Relaxed surfaces of Ru2MnTi (Fm-3m)

Miller indices refer to the conventional cell with roughly a = 6.1 Å. A slab's termination, or an adsorbate's site, needn't be the most stable one. Unless it was free, the lattice is the bulk crystal's, which may come from another functional.

A (110) slab (10 Mn, 20 Ru and 10 Ti atoms), relaxed in r2SCAN:
40
Lattice="7.4097 0 0 -2.4963 7.0185 0 0 0 23.3016" pbc="T T F"
Mn 0 0 7.244
Mn 2.457 3.509 7.244
Ti 4.933 1.755 7.443
Ti -0.02 5.264 7.443
Ru 2.457 0.895 7.47
Ru 0 2.615 7.47
Ru 4.914 4.404 7.47
Ru 2.456 6.124 7.47
Mn 3.705 0 9.504
Ru 6.159 0.884 9.499
Ti 1.228 1.755 9.494
Ru 3.708 2.625 9.499
Mn -1.248 3.509 9.504
Ru 1.206 4.393 9.499
Ti 3.685 5.264 9.494
Ru -1.245 6.134 9.499
Mn 0 0 11.651
Ru 2.474 0.86 11.651
Ti 4.933 1.755 11.651
Ru -0.017 2.65 11.651
Mn 2.457 3.509 11.651
Ru 4.931 4.369 11.651
Ti -0.02 5.264 11.651
Ru 2.439 6.159 11.651
Mn 3.705 0 13.797
Ru 6.159 0.884 13.803
Ti 1.228 1.755 13.808
Ru 3.708 2.625 13.803
Mn -1.248 3.509 13.797
Ru 1.206 4.393 13.803
Ti 3.685 5.264 13.808
Ru -1.245 6.134 13.803
Ru 2.457 0.895 15.831
Ru 0 2.615 15.831
Ru 4.914 4.404 15.831
Ru 2.456 6.124 15.831
Ti 4.933 1.755 15.858
Ti -0.02 5.264 15.858
Mn 0 0 16.057
Mn 2.457 3.509 16.057

A (100) slab (8 Mn, 16 Ru and 8 Ti atoms), relaxed in r2SCAN with the first 16 atoms held:
32
Lattice="4.3008 0 0 0 8.5674 0 0 0 25.3261" pbc="T T F"
Ru 0 2.128 10.392
Ru 2.15 4.28 10.385
Ru 0 6.412 10.392
Ru 2.15 8.564 10.385
Mn 0 0 11.906
Ti 2.15 2.142 11.906
Mn 0 4.284 11.906
Ti 2.15 6.426 11.906
Ru 2.15 0.004 13.427
Ru 0 2.155 13.42
Ru 2.15 4.287 13.427
Ru 0 6.439 13.42
Ti 0 0.017 14.941
Mn 2.15 2.159 14.941
Ti 0 4.301 14.941
Mn 2.15 6.443 14.941
Ru 0 2.128 7.549
Ru 0 6.412 7.549
Ru 2.15 4.273 7.564
Ru 2.15 8.556 7.564
Ti 0 4.274 8.818
Ti 0 8.557 8.818
Mn 2.15 2.13 8.852
Mn 2.15 6.414 8.852
Ru 2.15 0.035 16.538
Ru 0 2.169 16.547
Ru 2.15 4.319 16.538
Ru 0 6.452 16.547
Ti 2.15 2.18 17.856
Ti 2.15 6.464 17.856
Mn 0 0.035 18.032
Mn 0 4.319 18.032

A (111) slab (4 Mn, 8 Ru and 4 Ti atoms, net moment 0.5 μB), relaxed in r2SCAN with the first 6 atoms held:
16
Lattice="4.3008 0 0 -2.1504 3.7246 0 0 0 27.7958" pbc="T T F"
Ru 0 0 11.707
Mn 2.15 1.242 12.586
Ru 0 2.483 13.465
Ti 0 0 14.331
Ru 2.15 1.242 15.198
Mn 0 2.483 16.077
Ti 2.15 1.242 7.566
Ru 0 2.483 8.344
Mn 0 0 9.002
Ru 2.15 1.242 9.961
Ti 0 2.483 10.859
Ru 0 0 16.945
Ti 2.15 1.242 17.807
Ru 0 2.483 18.747
Mn 0 0 19.56
Ru 2.15 1.242 20.198

A (331) slab (16 Mn, 32 Ru and 16 Ti atoms), relaxed in r2SCAN:
64
Lattice="4.3008 0 0 0 18.684 0 0 0 25.8335" pbc="T T F"
Ti 0 1.885 7.598
Ru 2.15 0.436 7.855
Mn 0 17.611 7.927
Mn 2.15 8.275 8.048
Ru 0 9.792 8.006
Ru 0 6.854 8.524
Ru 2.15 16.187 8.526
Ti 2.15 5.382 8.766
Ti 0 14.729 8.816
Ru 0 3.934 9.162
Ru 2.15 13.307 9.214
Mn 2.15 2.497 9.346
Mn 0 11.822 9.406
Ru 2.15 10.383 9.668
Ru 0 1.003 9.785
Ti 2.15 18.183 10.123
Ti 0 8.824 10.154
Ru 2.15 7.336 10.519
Ru 0 16.713 10.493
Mn 2.15 15.234 10.846
Mn 0 5.895 10.86
Ru 2.15 4.433 11.152
Ru 0 13.784 11.197
Ti 0 2.946 11.533
Ti 2.15 12.282 11.529
Ru 2.15 1.503 11.854
Ru 0 10.852 11.863
Mn 0 -0.001 12.239
Mn 2.15 9.362 12.16
Ru 0 7.847 12.58
Ru 2.15 17.198 12.556
Ti 2.15 6.387 12.928
Ti 0 15.73 12.906
Ru 0 4.919 13.278
Ru 2.15 14.271 13.253
Mn 2.15 3.434 13.595
Mn 0 12.756 13.674
Ru 0 1.93 13.979
Ru 2.15 11.265 13.97
Ti 2.15 0.487 14.3
Ti 0 9.835 14.305
Ru 2.15 8.334 14.637
Ru 0 17.684 14.681
Mn 0 6.883 14.988
Mn 2.15 16.222 14.973
Ru 2.15 5.405 15.34
Ru 0 14.782 15.314
Ti 0 3.934 15.71
Ti 2.15 13.294 15.68
Ru 2.15 2.431 16.049
Ru 0 11.734 16.165
Mn 2.15 10.295 16.428
Mn 0 0.937 16.487
Ru 0 8.81 16.62
Ru 2.15 18.183 16.671
Ti 2.15 7.388 17.018
Ti 0 16.735 17.068
Ru 0 5.93 17.307
Ru 2.15 15.263 17.309
Ru 2.15 12.326 17.827
Mn 0 13.843 17.786
Mn 2.15 4.507 17.907
Ru 0 2.998 17.978
Ti 2.15 1.549 18.235

A (211) slab (18 Mn, 36 Ru and 18 Ti atoms), relaxed in r2SCAN:
72
Lattice="4.3008 0 0 0 20.9437 0 0 0 24.6322" pbc="T T F"
Mn 0 0.068 7.322
Mn 0 10.54 7.322
Ru 0 2.688 7.525
Ti 0 5.297 7.532
Ru 0 13.16 7.525
Ti 0 15.769 7.532
Ru 0 7.924 7.565
Ru 0 18.396 7.565
Mn 2.15 6.993 8.526
Mn 2.15 17.464 8.526
Ti 2.15 1.764 8.59
Ru 2.15 4.401 8.627
Ru 2.15 9.612 8.572
Ti 2.15 12.236 8.59
Ru 2.15 14.873 8.627
Ru 2.15 20.084 8.572
Ru 0 0.886 9.831
Ru 0 6.088 9.825
Ti 0 8.738 9.83
Ru 0 11.358 9.831
Ru 0 16.56 9.825
Ti 0 19.209 9.83
Mn 0 3.474 9.865
Mn 0 13.946 9.865
Mn 2.15 10.462 11.046
Mn 2.15 20.934 11.046
Ru 2.15 2.6 11.085
Ti 2.15 5.237 11.096
Ru 2.15 7.848 11.063
Ru 2.15 13.072 11.085
Ti 2.15 15.709 11.096
Ru 2.15 18.32 11.063
Ti 0 1.745 12.316
Ru 0 4.36 12.315
Mn 0 6.981 12.316
Ru 0 9.603 12.317
Ti 0 12.217 12.316
Ru 0 14.832 12.315
Mn 0 17.453 12.316
Ru 0 20.074 12.317
Ru 2.15 0.891 13.547
Ti 2.15 8.725 13.536
Ru 2.15 11.363 13.547
Ti 2.15 19.197 13.536
Mn 2.15 3.501 13.587
Ru 2.15 6.114 13.569
Mn 2.15 13.972 13.587
Ru 2.15 16.586 13.569
Mn 0 0.017 14.768
Ru 0 2.605 14.801
Ti 0 5.225 14.803
Ru 0 7.874 14.808
Mn 0 10.488 14.768
Ru 0 13.077 14.801
Ti 0 15.697 14.803
Ru 0 18.346 14.808
Ti 2.15 1.726 16.042
Ru 2.15 9.562 16.005
Ti 2.15 12.198 16.042
Ru 2.15 20.034 16.005
Ru 2.15 4.35 16.061
Mn 2.15 6.97 16.106
Ru 2.15 14.822 16.061
Mn 2.15 17.442 16.106
Ru 0 0.803 17.107
Ru 0 6.038 17.067
Ti 0 8.666 17.1
Ru 0 11.275 17.107
Ru 0 16.51 17.067
Ti 0 19.138 17.1
Mn 0 3.422 17.31
Mn 0 13.894 17.31

A (221) slab (22 Mn, 44 Ru and 22 Ti atoms), relaxed in r2SCAN:
88
Lattice="8.5674 0 0 0.0685 12.8794 0 0 0 25.8459" pbc="T T F"
Ru 4.327 10.884 7.626
Ru 8.611 10.884 7.626
Mn 2.199 12.28 7.881
Mn 6.483 12.28 7.881
Ti 4.313 5.777 8.097
Ti 8.597 5.777 8.097
Ru 4.273 0.729 8.513
Ru 8.557 0.729 8.513
Ru 2.174 7.205 8.524
Ru 6.458 7.205 8.524
Mn 0.046 8.63 8.805
Mn 4.329 8.63 8.805
Ti 2.146 2.179 8.903
Ti 6.429 2.179 8.903
Ru 2.19 10.044 9.311
Ru 6.474 10.044 9.311
Ru 4.288 3.58 9.444
Ru 8.571 3.58 9.444
Mn 2.165 4.969 9.782
Mn 6.448 4.969 9.782
Ti 4.333 11.459 9.898
Ti 8.617 11.459 9.898
Ru 2.12 0.061 10.434
Ru 6.403 0.061 10.434
Ru 4.313 6.425 10.376
Ru 8.596 6.425 10.376
Mn 4.28 1.433 10.929
Mn 8.563 1.433 10.929
Ti 2.18 7.893 10.891
Ti 6.464 7.893 10.891
Ru 2.151 2.863 11.396
Ru 6.435 2.863 11.396
Ru 4.328 9.294 11.395
Ru 8.612 9.294 11.395
Ti 4.3 4.302 11.919
Ti 8.584 4.302 11.919
Mn 2.198 10.713 11.88
Mn 6.482 10.713 11.88
Ru 2.156 5.72 12.386
Ru 6.44 5.72 12.386
Ru 0.075 12.162 12.43
Ru 4.358 12.162 12.43
Ti 2.142 0.718 12.923
Ti 6.426 0.718 12.923
Mn 4.318 7.158 12.923
Mn 8.602 7.158 12.923
Ru 4.278 2.154 13.416
Ru 8.561 2.154 13.416
Ru 2.196 8.595 13.46
Ru 6.48 8.595 13.46
Ti 4.336 10.013 13.927
Ti 8.62 10.013 13.927
Mn 2.154 3.602 13.966
Mn 6.438 3.602 13.966
Ru 4.308 5.021 14.451
Ru 8.591 5.021 14.451
Ru 2.201 11.453 14.45
Ru 6.485 11.453 14.45
Mn 0.004 0.003 14.917
Mn 4.288 0.003 14.917
Ti 2.172 6.422 14.955
Ti 6.456 6.422 14.955
Ru 2.164 1.375 15.412
Ru 6.448 1.375 15.412
Ru 4.323 7.89 15.47
Ru 8.607 7.89 15.47
Ti 0.019 2.856 15.948
Ti 4.303 2.856 15.948
Mn 2.187 9.347 16.064
Mn 6.471 9.347 16.064
Ru 0.065 10.736 16.402
Ru 4.348 10.736 16.402
Ru 2.162 4.271 16.535
Ru 6.446 4.271 16.535
Ti 2.207 12.137 16.943
Ti 6.49 12.137 16.943
Mn 4.307 5.685 17.041
Mn 8.59 5.685 17.041
Ru 0.011 0.707 17.333
Ru 4.295 0.707 17.333
Ru 2.178 7.111 17.322
Ru 6.462 7.111 17.322
Ti 4.323 8.539 17.749
Ti 8.607 8.539 17.749
Mn 2.153 2.036 17.965
Mn 6.437 2.036 17.965
Ru 0.025 3.431 18.22
Ru 4.309 3.431 18.22
